Relaxed structures from a DFT study of the gas-phase reaction MoO2Br2 + SiH(OSiH3)3 → MoH(O)(OSi(OSiH3)3)Br2; second reactant: a molecular model of a hydride, surface modeled: silica

They can include metastable forms and fragments. Learned potentials proposed many of the starting structures.

A free molecule (2 Br, 10 H, 1 Mo, 5 O and 4 Si atoms, singlet), relaxed in ωB97X-D3(BJ):
22
pbc="F F F"
Mo 0.353 -1.354 1.993
Br -1.392 -2.649 0.866
Br 2.712 -0.793 1.983
H 1.111 -2.571 1.149
O 0.149 -1.873 3.537
O -0.35 0.321 1.57
Si -0.207 0.764 -0.019
O 0.625 -0.503 -0.615
Si 0.617 -1.531 -1.916
H 1.471 -0.94 -2.974
H 1.176 -2.826 -1.47
H -0.766 -1.691 -2.418
O 0.624 2.127 -0.148
Si 2.107 2.732 0.257
H 2.258 2.732 1.732
H 2.171 4.117 -0.264
H 3.168 1.902 -0.364
O -1.646 0.917 -0.704
Si -3.205 0.386 -0.57
H -3.524 0.129 0.854
H -4.08 1.454 -1.107
H -3.372 -0.851 -1.369
